Relaxed structures from a DFT study of these cases:
- an O vacancy with added N near the interface of amorphous Al2O3 on amorphous In3GaZn2O8
- an O vacancy near the interface of amorphous Al2O3 on amorphous In3GaZn2O8

They can include metastable forms and reference structures, such as a clean host or a free molecule. Learned potentials proposed many of the starting structures, and made any amorphous part.

A periodic cell (Al52Ga10In30NO157Zn20, charge +3, net moment 2 μB), relaxed in r2SCAN:
270
Lattice="11 0 0 0 11 0 0 0 26.1985" pbc="T T T"
O 0.418 10.171 0.208
In 8.374 3.587 0.319
O 7.602 9.423 0.272
In 2.564 3.721 0.517
Zn 6.922 0.191 0.6
Zn 3.599 0.372 0.685
O 5.634 7.131 0.67
Ga 5.76 5.242 1.041
O 6.036 3.213 1.095
In 3.547 7.497 1.126
In 9.492 9.219 1.072
O 9.259 5.276 1.156
O 1.388 7.802 1.207
O 3.878 5.191 1.439
In 0.187 6.057 1.363
Zn 0.083 2.519 1.597
O 3.323 9.753 1.717
O 3.32 2.034 1.823
O 9.204 2.393 1.803
Zn 1.412 9.903 1.925
O 5.914 0.002 2.286
O 1.105 4.07 2.255
O 9.034 10.659 2.549
O 0.907 0.976 2.625
In 5.47 1.992 2.576
O 9.361 7.683 2.562
O 6.492 5.515 2.813
Zn 8.42 5.914 2.796
O 4.069 7.411 3.188
Zn 3.986 4.692 3.304
Ga 10.471 0.216 3.55
Ga 2.494 1.751 3.514
Zn 8.716 2.834 3.559
O 0.685 6.568 3.583
In 4.142 9.581 3.64
O 0.418 9.561 3.663
In 7.311 10.557 3.854
O 7.167 1.825 3.981
O 4.436 2.967 4.042
Ga 10.453 7.918 3.982
O 9.47 4.492 4.161
In 0.657 4.532 4.281
Zn 2.498 7.008 4.312
In 5.958 6.984 4.321
O 3.269 0.318 4.431
O 5.978 9.082 4.398
O 2.885 5.187 4.76
O 1.632 2.675 4.888
O 10.173 1.306 5.016
O 7.994 6.894 5.003
O 2.905 8.636 5.31
O 8.728 9.88 5.318
Zn 1.172 9.44 5.498
In 5.796 2.439 5.6
O 10.668 8.074 5.826
In 8.541 5.091 5.931
O 6.646 4.259 5.964
O 6.616 0.595 6.17
In 8.72 0.66 6.344
Zn 0.776 1.639 6.332
O 5.132 6.764 6.25
Zn 3.364 0.38 6.376
O 0.7 4.948 6.372
In 2.626 4.017 6.496
In 8.585 8.214 6.627
O 3.996 2.229 6.671
O 1.23 10.756 6.915
N 8.97 3.043 6.978
Zn 0.321 6.646 7.063
In 3.912 8.147 7.145
O 10.157 2.845 7.266
Zn 5.657 5.244 7.292
O 9.286 6.3 7.51
O 4.223 10.209 7.634
O 1.673 2.597 7.864
O 1.719 7.844 7.867
O 7.139 8.796 7.983
In 6.297 10.775 8.074
O 3.952 4.627 8.152
Ga 0.892 9.543 8.307
O 8.381 0.683 8.371
In 3.789 2.5 8.773
O 10.14 9.201 8.822
O 5.856 1.75 8.866
O 6.754 4.78 8.914
In 7.655 2.781 9.04
Zn 8.586 5.577 9.219
O 4.413 7.929 9.214
In 0.303 3.101 9.406
O 9.363 3.838 9.771
Zn 2.169 7.465 9.811
In 6.55 8.136 9.914
O 1.786 9.587 9.923
In 3.917 9.959 9.919
O 3.334 0.944 10.019
O 10.929 1.144 9.995
In 4.731 5.192 10.101
In 9.236 0.026 10.181
O 6.05 10.206 10.175
O 8.468 7.177 10.348
Ga 10.117 8.053 10.34
O 1.921 3.784 10.439
O 0.43 6.82 10.556
Zn 1.55 0.433 10.676
O 4.595 3.216 10.742
Zn 5.817 1.488 10.898
O 7.902 1.605 10.907
O 3.142 6.353 11.063
O 5.98 6.468 11.151
O 9.809 9.496 11.526
Ga 3.029 2.825 11.714
In 1.384 5.345 11.894
O 3.736 9.5 12.035
In 9.018 2.879 12.129
Zn 7.845 6.422 12.145
O 2.045 1.372 12.288
In 4.492 7.439 12.345
O 10.797 3.884 12.379
O 7.85 4.57 12.593
O 5.234 1.211 12.7
O 6.251 8.557 12.667
O 2.911 4.189 12.911
Zn 5.478 10.32 12.866
O 10.005 1.293 13.271
Ga 9.905 8.971 13.315
O 8.693 7.565 13.484
Ga 0.817 1.428 13.621
O 0.608 8.367 13.7
In 2.441 9.426 13.659
O 0.793 5.676 13.951
O 3.38 7.489 14.021
Al 10.906 4.2 14.115
Ga 5.886 2.04 14.184
O 7.735 2.408 14.287
O 5.666 3.878 14.28
Al 7.477 4.254 14.296
Zn 3.851 4.512 14.455
In 7.129 8.494 14.596
O 1.33 10.946 14.56
O 0.896 2.885 14.728
O 6.353 10.458 14.671
O 9.405 9.92 14.835
Al 0.716 7.083 14.931
O 9.38 4.499 14.957
In 9.127 1.06 15.226
O 7.25 5.737 15.354
O 3.061 9.384 15.709
O 10.184 7.253 15.845
O 5.264 1.59 15.913
Al 8.957 5.962 15.933
Al 3.628 7.639 15.876
O 4.046 5.788 15.957
O 5.611 7.706 15.952
O 1.895 6.871 16.187
Al 6.13 0.069 16.291
O 2.999 3.54 16.271
Al 9.761 8.956 16.327
Al 1.823 10.528 16.27
Al 5.764 5.885 16.432
Al 1.206 2.654 16.499
O 8.07 8.49 16.629
O 10.363 2.076 16.683
Al 2.353 5.202 16.709
O 7.81 0.422 16.785
O 2.041 1.154 16.863
Al 4.544 2.889 16.942
O 0.286 9.722 16.933
O 0.624 4.326 17.039
O 5.741 4.198 17.233
Al 9.771 3.584 17.439
O 5.487 9.868 17.404
O 8.881 5.161 17.505
Al 6.535 8.307 17.501
O 8.035 2.892 17.846
O 3.835 7.778 17.857
O 6.623 6.439 17.983
Al 7.27 4.47 18.127
O 2.584 10.275 18.206
Al 7.91 1.235 18.354
O 4.196 2.037 18.425
Al 4.082 9.426 18.358
O 2.532 5.327 18.452
Al 2.532 1.149 18.693
Al 0.827 9.633 18.672
O 1.413 2.59 18.794
Al 2.704 6.985 18.952
Al 1.105 4.392 19.099
O 6.467 0.621 19.185
O 10.183 3.517 19.231
O 1.323 8.019 19.173
O 6.833 8.593 19.254
O 10.147 9.112 19.28
O 9.322 0.9 19.374
Al 10.88 1.869 19.545
O 0.036 5.768 19.504
O 0.784 0.224 19.56
Al 7.224 6.866 19.694
Al 5.056 1.572 19.933
O 7.511 4.772 19.881
Al 10.668 7.468 19.937
Al 9.43 5.075 20.023
O 8.925 6.848 20.07
O 4.537 9.4 20.151
Al 6.386 10.033 20.307
Al 9.477 10.371 20.275
O 3.353 0.905 20.387
O 3.451 6.824 20.534
O 5.899 2.887 20.906
O 1.875 4.327 20.87
O 5.946 6.446 20.872
O 7.976 10.235 21.101
O 0.44 1.927 21.279
Al 6.127 4.694 21.28
Al 4.83 7.809 21.292
Al 0.949 0.21 21.447
O 5.566 0.409 21.413
Al 3.786 10.514 21.479
Al 2.966 5.526 21.608
O 2.08 9.853 21.564
O 9.786 4.713 21.736
O 0.164 7.462 21.653
O 10.415 10.421 21.751
O 6.169 8.814 21.993
Al 1.418 3.108 22.054
Al 6.462 1.761 22.212
O 4.388 4.619 22.181
Al 1.726 8.175 22.402
Al 0.178 5.791 22.549
O 3.645 8.294 22.599
O 8.157 2.178 22.676
Al 7.602 9.513 22.662
O 7.177 4.81 22.798
O 1.948 6.338 22.786
O 2.813 2.412 22.947
Al 8.734 3.909 22.899
O 0.726 4.077 23.286
O 3.964 10.905 23.308
O 1 0.449 23.447
Al 10.501 10.006 23.444
Al 4.162 3.429 23.468
O 9.036 8.876 23.495
O 5.619 2.413 23.644
O 7.076 10.983 23.655
Al 2.646 0.892 23.853
O 0.788 8.824 23.899
O 10.201 5.974 24.019
O 5.055 6.436 24.128
Al 8.381 1.234 24.205
Al 6.598 5.742 24.21
Al 4.154 7.883 24.217
Al 5.399 10.747 24.321
Al 9.35 7.394 24.487
O 9.82 0.3 24.587
O 9.305 3.563 24.562
O 7.631 7.07 24.837
Al 0.005 4.14 24.86
O 5.398 9.066 24.855
O 4.058 3.438 25.249
Al 0.5 0.754 25.329
O 2.855 8.058 25.384
O 2.326 0.818 25.542
Al 5.737 2.639 25.526
O 7.503 1.797 25.642
O 6.631 4.59 25.557
Al 1.071 8.462 25.658
O 5.204 0.781 25.771
O 0.366 2.494 25.827
Al 6.588 8.153 25.817
O 1.097 5.047 25.938
O 10.3 7.84 25.912

A periodic cell (Al52Ga10In30NO157Zn20, charge +1), relaxed in r2SCAN:
270
Lattice="11 0 0 0 11 0 0 0 26.1985" pbc="T T T"
O 7.613 9.437 0.242
O 0.376 10.079 0.209
In 8.309 3.579 0.447
Zn 6.986 0.211 0.633
In 2.595 3.748 0.6
Zn 3.631 0.335 0.699
O 5.602 7.174 0.676
Ga 5.76 5.291 1.038
O 6.037 3.227 1.098
In 9.471 9.113 1.077
O 9.165 5.275 1.216
In 3.506 7.492 1.159
O 1.339 7.725 1.168
In 0.12 5.998 1.367
O 3.886 5.214 1.457
Zn 0.108 2.438 1.636
O 3.327 9.709 1.731
O 3.327 2.003 1.802
O 9.234 2.346 1.827
Zn 1.423 9.907 1.92
O 1.091 4.034 2.23
O 5.944 10.979 2.302
O 9.01 10.57 2.535
O 0.946 0.898 2.602
In 5.504 1.971 2.574
O 9.424 7.588 2.55
O 6.426 5.488 2.836
Zn 8.431 5.819 2.976
O 4.099 7.397 3.206
Zn 4.187 4.735 3.363
Ga 10.457 0.152 3.508
Ga 2.543 1.733 3.526
O 0.754 6.529 3.57
O 0.43 9.517 3.639
Zn 8.889 2.711 3.677
In 4.183 9.553 3.66
O 7.184 1.853 3.941
O 4.431 2.928 4.018
Ga 10.515 7.856 3.972
In 7.327 10.603 3.969
O 9.527 4.481 4.156
In 0.698 4.511 4.285
O 3.292 0.287 4.429
Zn 2.551 6.974 4.354
In 6.019 6.959 4.395
O 6.033 9.05 4.398
O 2.926 5.142 4.737
O 10.094 1.374 4.813
O 1.634 2.644 4.871
O 8.061 6.775 5.024
O 2.904 8.633 5.308
O 8.794 9.969 5.409
Zn 1.173 9.453 5.486
In 5.856 2.449 5.589
O 10.705 8.047 5.803
O 6.599 4.332 5.865
O 6.603 0.556 6.109
In 8.649 4.9 6.056
O 5.068 6.756 6.246
Zn 0.657 1.734 6.339
Zn 3.315 0.416 6.389
In 8.756 0.84 6.393
O 0.735 4.924 6.383
In 2.669 3.99 6.485
O 4.053 2.229 6.636
In 8.624 8.208 6.604
O 1.216 10.775 6.89
N 8.805 2.952 6.999
Zn 0.326 6.624 7.081
In 3.899 8.163 7.156
Zn 5.676 5.253 7.274
O 10.175 2.49 7.423
O 9.337 6.329 7.545
O 4.205 10.227 7.641
O 1.784 2.556 7.844
O 1.725 7.838 7.867
O 7.052 8.682 7.879
In 6.317 10.736 8.036
O 3.966 4.624 8.141
Ga 0.897 9.542 8.28
O 8.323 0.455 8.393
In 3.842 2.482 8.741
O 10.165 9.171 8.814
O 5.881 1.739 8.869
In 7.723 2.792 8.879
O 6.73 4.842 8.912
In 0.252 3.081 9.225
Zn 8.59 5.585 9.218
O 4.366 7.917 9.224
Zn 2.186 7.484 9.82
In 6.538 8.078 9.826
O 9.367 3.896 9.865
O 1.798 9.619 9.897
In 3.931 10 9.915
O 3.314 0.978 10.034
In 4.738 5.209 10.071
O 6.059 10.125 10.15
In 9.212 0.039 10.197
O 10.87 1.224 10.152
Ga 10.117 8.06 10.334
O 1.808 3.775 10.42
O 8.466 7.188 10.366
O 0.452 6.865 10.606
Zn 1.52 0.46 10.651
O 4.565 3.243 10.73
Zn 5.876 1.635 10.896
O 7.907 1.673 10.862
O 3.141 6.338 11.074
O 5.979 6.477 11.161
O 9.807 9.5 11.536
Ga 2.959 2.829 11.637
In 1.359 5.337 11.889
In 9.102 2.975 11.96
O 3.741 9.511 12.029
Zn 7.829 6.435 12.152
O 2.056 1.353 12.299
In 4.48 7.45 12.331
O 10.809 3.947 12.469
O 5.308 1.212 12.68
O 7.919 4.592 12.669
O 6.236 8.545 12.717
Zn 5.522 10.327 12.811
O 2.881 4.162 12.887
O 9.987 1.36 13.268
Ga 9.906 8.964 13.315
O 8.697 7.561 13.514
Ga 0.802 1.45 13.6
In 2.443 9.455 13.646
O 0.611 8.381 13.727
O 0.835 5.678 14.021
O 3.372 7.518 14.02
Ga 5.891 2.029 14.196
Al 10.928 4.214 14.196
O 5.656 3.876 14.275
Al 7.476 4.228 14.333
O 7.711 2.418 14.413
Zn 3.835 4.49 14.418
In 7.135 8.521 14.603
O 1.316 10.961 14.555
O 0.919 2.874 14.749
O 6.358 10.48 14.675
O 9.399 9.924 14.835
Al 0.732 7.104 14.959
O 9.439 4.466 15.14
In 9.141 1.076 15.213
O 7.267 5.709 15.394
O 3.067 9.404 15.711
O 5.254 1.587 15.931
O 4.041 5.792 15.925
O 10.199 7.27 15.879
Al 3.63 7.654 15.862
Al 8.955 5.998 15.995
O 5.612 7.705 15.951
O 1.909 6.906 16.223
Al 6.144 0.079 16.298
O 3.008 3.547 16.278
Al 9.761 8.975 16.331
Al 1.823 10.545 16.252
Al 5.751 5.886 16.425
Al 1.229 2.653 16.514
O 8.075 8.47 16.638
O 10.388 2.065 16.699
Al 2.366 5.215 16.697
O 7.831 0.411 16.79
O 2.076 1.157 16.863
Al 4.543 2.891 16.95
O 0.292 9.743 16.926
O 0.645 4.344 17.018
O 5.724 4.209 17.24
Al 9.77 3.622 17.339
O 5.494 9.871 17.403
Al 6.528 8.302 17.501
O 8.886 5.212 17.585
O 8.034 2.921 17.793
O 3.846 7.78 17.865
O 6.6 6.445 17.986
Al 7.256 4.484 18.125
O 2.593 10.286 18.22
Al 7.917 1.268 18.331
O 4.206 2.061 18.448
O 2.542 5.331 18.447
Al 4.083 9.431 18.351
Al 2.548 1.162 18.697
Al 0.834 9.652 18.66
O 1.429 2.604 18.771
Al 2.697 6.992 18.948
Al 1.093 4.405 19.067
O 6.47 0.656 19.159
O 10.2 3.533 19.153
O 1.322 8.04 19.165
O 6.819 8.597 19.255
O 10.14 9.131 19.252
O 9.319 0.926 19.359
O 0.041 5.8 19.443
O 0.779 0.24 19.541
Al 10.878 1.89 19.505
Al 7.206 6.867 19.7
O 7.486 4.785 19.876
Al 9.427 5.083 19.919
Al 10.655 7.483 19.906
Al 5.075 1.605 19.961
O 8.916 6.857 20.037
O 4.527 9.413 20.145
Al 9.47 10.393 20.249
Al 6.375 10.058 20.282
O 3.339 0.94 20.4
O 3.42 6.836 20.547
O 1.841 4.346 20.879
O 5.927 6.456 20.883
O 5.913 2.892 20.958
O 7.966 10.26 21.069
O 0.436 1.936 21.248
Al 6.139 4.695 21.305
Al 4.815 7.824 21.302
Al 0.947 0.221 21.43
O 5.567 0.429 21.381
O 2.081 9.861 21.548
Al 3.789 10.543 21.462
O 9.831 4.683 21.607
Al 2.934 5.538 21.627
O 0.141 7.48 21.624
O 10.409 10.429 21.724
O 6.148 8.847 21.994
Al 1.376 3.123 22.055
O 4.361 4.633 22.199
Al 6.525 1.737 22.281
Al 1.698 8.183 22.389
Al 0.098 5.791 22.497
O 3.611 8.278 22.607
O 8.187 2.332 22.688
Al 7.559 9.61 22.654
O 7.181 4.891 22.818
O 1.868 6.323 22.796
O 2.766 2.444 22.988
Al 8.827 4.146 22.967
O 0.622 4.053 23.301
O 3.978 10.935 23.277
O 1 0.449 23.414
Al 10.454 10.023 23.419
Al 4.145 3.439 23.486
O 8.979 8.927 23.477
O 7.037 0.116 23.57
O 5.606 2.442 23.664
Al 2.641 0.88 23.841
O 9.807 5.909 23.756
O 0.744 8.827 23.878
Al 6.548 5.78 24.225
O 4.993 6.447 24.151
Al 4.129 7.917 24.232
Al 8.564 1.542 24.254
Al 5.41 10.805 24.313
Al 9.242 7.403 24.414
O 9.832 0.337 24.572
O 9.34 3.4 24.618
O 7.548 7.127 24.837
O 5.374 9.116 24.845
Al 0.084 3.828 24.929
Al 0.533 0.615 25.34
O 4.032 3.434 25.273
O 2.823 8.058 25.387
O 2.349 0.621 25.517
Al 5.726 2.64 25.537
O 6.623 4.626 25.567
Al 1.031 8.408 25.639
O 7.506 1.822 25.667
O 5.217 0.797 25.786
O 10.263 7.75 25.821
Al 6.543 8.205 25.829
O 0.451 2.329 25.86
O 1.009 4.948 25.924

A periodic cell (Al52Ga10In30NO157Zn20, charge +3), relaxed in r2SCAN:
270
Lattice="11 0 0 0 11 0 0 0 26.1985" pbc="T T T"
O 0.378 10.193 0.183
In 8.361 3.561 0.343
O 7.546 9.477 0.294
In 2.575 3.814 0.54
Zn 3.577 0.507 0.719
O 5.638 7.149 0.667
Zn 6.867 0.233 0.77
Ga 5.775 5.263 1.044
O 9.264 5.268 1.098
In 3.546 7.528 1.075
In 9.416 9.215 1.114
O 6.017 3.22 1.162
In 0.15 6.137 1.229
O 1.39 7.862 1.159
Zn 0.019 2.573 1.533
O 3.892 5.247 1.471
O 3.331 9.807 1.626
O 3.365 2.139 1.947
O 9.167 2.375 1.857
Zn 1.414 9.872 1.883
O 1.065 4.114 2.12
O 5.891 0.172 2.473
O 0.873 0.969 2.496
O 9.329 7.649 2.589
O 8.944 10.62 2.629
In 5.433 2.183 2.797
O 6.545 5.533 2.798
Zn 8.511 5.777 2.822
O 4.098 7.482 3.128
Zn 4.082 4.968 3.388
O 0.757 6.664 3.448
In 4.376 9.673 3.422
Ga 10.435 0.263 3.463
Ga 2.358 1.631 3.451
O 0.41 9.621 3.643
Zn 8.862 2.724 3.706
Ga 10.498 7.942 3.937
O 9.49 4.509 4.101
In 0.716 4.651 4.095
O 7.186 1.914 4.156
Zn 2.533 7.188 4.246
O 6.167 9.042 4.198
In 7.359 10.719 4.18
O 3.384 0.34 4.299
O 4.69 3.392 4.343
In 6.172 7.014 4.272
O 1.683 2.771 4.734
O 10.103 1.434 4.836
O 2.723 5.318 4.752
O 8.083 6.746 5.224
O 2.92 8.785 5.31
Zn 1.183 9.537 5.489
O 8.782 9.987 5.599
In 5.943 2.33 5.8
O 10.768 8.007 5.764
O 4.941 6.706 5.909
O 6.076 0.247 6.017
In 9.116 5.095 6.107
Zn 3.942 0.133 6.153
Zn 0.41 2.635 6.228
In 3.029 3.827 6.161
O 0.277 4.83 6.19
O 6.69 4.136 6.437
O 4.057 2.025 6.633
In 9.727 0.415 6.74
In 8.721 8.169 6.693
Zn 0.486 6.583 7.03
O 0.697 10.628 6.989
In 3.843 8.051 7.073
Zn 5.556 5.661 7.343
O 9.94 2.393 7.467
N 7.675 4.173 7.481
O 1.779 2.851 7.68
O 9.626 6.474 7.736
O 4.169 10.024 7.771
O 1.744 7.779 7.935
O 7.086 8.591 7.854
O 4.061 4.499 7.985
In 6.395 10.6 8.015
O 8.392 0.321 8.389
O 7.142 5.109 8.435
Ga 0.829 9.447 8.368
In 3.893 2.454 8.665
O 6.014 1.685 8.801
In 8.106 2.448 8.78
O 4.692 7.104 8.767
O 10.113 9.145 8.987
In 0.345 3.006 9.198
Zn 8.965 5.56 9.336
In 6.497 7.834 9.717
O 9.456 3.784 9.869
Zn 1.921 7.523 9.935
O 1.835 9.573 9.931
O 3.23 1.048 9.988
O 10.908 1.098 9.99
In 4.32 5.291 9.999
In 3.928 10.114 9.977
O 5.989 9.877 10.069
In 9.249 10.937 10.308
O 1.86 3.824 10.399
O 8.387 7.087 10.432
Ga 9.991 7.998 10.465
O 4.58 3.285 10.615
Zn 1.498 0.426 10.719
O 0.282 6.746 10.662
O 7.99 1.6 10.848
Zn 5.971 1.816 10.854
O 5.846 6.308 11.114
O 2.992 6.501 11.108
Ga 2.995 2.823 11.594
O 9.786 9.438 11.652
In 9.089 2.928 12.048
In 1.325 5.305 11.963
O 3.791 9.482 12.029
Zn 7.712 6.418 12.22
O 2.065 1.375 12.292
In 4.523 7.385 12.377
O 10.824 3.888 12.5
O 5.408 1.171 12.576
O 7.88 4.55 12.639
O 6.3 8.429 12.709
O 2.976 4.197 12.812
Zn 5.604 10.263 12.768
O 10.014 1.286 13.25
Ga 9.918 8.891 13.422
Ga 0.824 1.409 13.626
O 8.708 7.483 13.577
O 0.636 8.31 13.742
In 2.473 9.393 13.663
O 3.394 7.477 14.031
O 0.862 5.616 14.077
Ga 5.906 1.976 14.151
Al 10.923 4.167 14.237
O 7.739 2.368 14.334
O 5.66 3.813 14.26
Al 7.478 4.195 14.325
Zn 3.839 4.434 14.435
O 1.341 10.907 14.539
In 7.137 8.461 14.641
O 6.353 10.427 14.64
O 0.922 2.828 14.77
O 9.408 9.891 14.894
Al 0.733 7.058 15.003
O 9.39 4.45 15.067
In 9.143 1.04 15.227
O 7.239 5.682 15.376
O 3.081 9.367 15.715
O 5.248 1.545 15.881
O 4.042 5.754 15.927
O 10.196 7.233 15.905
Al 3.642 7.621 15.889
Al 8.938 5.96 15.971
O 5.608 7.671 15.965
O 1.922 6.881 16.248
Al 6.129 0.036 16.269
O 3.006 3.512 16.27
Al 1.83 10.499 16.261
Al 5.748 5.844 16.438
Al 9.759 8.933 16.394
Al 1.216 2.621 16.552
O 10.366 2.048 16.708
Al 2.364 5.179 16.7
O 8.066 8.434 16.663
O 7.802 0.393 16.782
O 2.059 1.116 16.858
Al 4.545 2.842 16.931
O 0.301 9.704 16.938
O 0.624 4.321 17.014
O 5.728 4.16 17.237
Al 9.754 3.582 17.407
O 5.493 9.845 17.397
Al 6.514 8.27 17.52
O 8.867 5.163 17.552
O 8.026 2.877 17.834
O 3.858 7.759 17.869
O 6.593 6.406 17.996
Al 7.251 4.447 18.14
O 2.591 10.248 18.218
Al 7.898 1.218 18.346
O 4.196 1.997 18.421
O 2.534 5.304 18.445
Al 4.091 9.412 18.363
Al 2.53 1.117 18.695
O 1.408 2.577 18.741
Al 0.837 9.62 18.674
Al 2.698 6.968 18.937
Al 1.101 4.381 19.092
O 6.462 0.608 19.197
O 10.184 3.507 19.209
O 1.316 8.002 19.172
O 6.814 8.569 19.267
O 10.138 9.106 19.261
O 9.314 0.884 19.364
O 0.789 0.221 19.541
Al 10.87 1.856 19.515
O 0.037 5.755 19.511
Al 7.208 6.839 19.703
Al 5.044 1.556 19.945
O 7.49 4.75 19.894
Al 10.655 7.456 19.924
Al 9.417 5.061 19.998
O 8.915 6.834 20.043
O 4.529 9.397 20.154
Al 6.375 10.02 20.315
Al 9.462 10.359 20.269
O 3.334 0.9 20.403
O 3.445 6.811 20.521
O 5.869 2.873 20.929
O 1.882 4.303 20.851
O 5.932 6.433 20.883
O 7.965 10.227 21.106
O 0.443 1.925 21.251
Al 6.103 4.682 21.297
Al 4.818 7.802 21.279
Al 0.948 0.213 21.43
O 5.544 0.395 21.425
Al 3.777 10.502 21.502
Al 2.951 5.516 21.597
O 0.13 7.472 21.643
O 2.066 9.85 21.563
O 9.746 4.72 21.724
O 10.412 10.427 21.735
Al 1.406 3.107 22.048
O 6.156 8.805 21.992
Al 6.429 1.748 22.242
O 4.369 4.62 22.2
Al 1.699 8.174 22.389
Al 0.144 5.798 22.529
O 3.632 8.3 22.579
O 8.124 2.179 22.69
Al 7.572 9.525 22.672
O 7.146 4.81 22.814
O 1.921 6.339 22.756
Al 8.702 3.91 22.894
O 2.792 2.431 22.972
O 0.681 4.082 23.254
O 3.942 10.916 23.341
Al 10.477 10.031 23.433
O 0.987 0.453 23.454
Al 4.147 3.439 23.498
O 9.012 8.899 23.503
O 7.038 0 23.659
O 5.591 2.406 23.68
Al 2.624 0.912 23.875
O 0.75 8.829 23.88
O 10.191 6.002 24.011
O 5.039 6.442 24.143
Al 8.339 1.24 24.226
Al 6.583 5.744 24.23
Al 4.149 7.899 24.195
Al 5.378 10.771 24.366
Al 9.333 7.413 24.482
O 9.791 0.321 24.568
O 9.26 3.603 24.561
Al 10.974 4.157 24.835
O 7.617 7.085 24.845
O 5.385 9.076 24.849
Al 0.46 0.78 25.322
O 4.048 3.452 25.286
O 2.835 8.08 25.342
O 2.29 0.891 25.568
Al 5.723 2.642 25.579
O 6.607 4.586 25.58
Al 1.053 8.516 25.63
O 7.48 1.798 25.678
O 5.194 0.794 25.823
O 0.289 2.518 25.79
Al 6.577 8.18 25.816
O 1.107 5.084 25.862
O 10.268 7.854 25.931
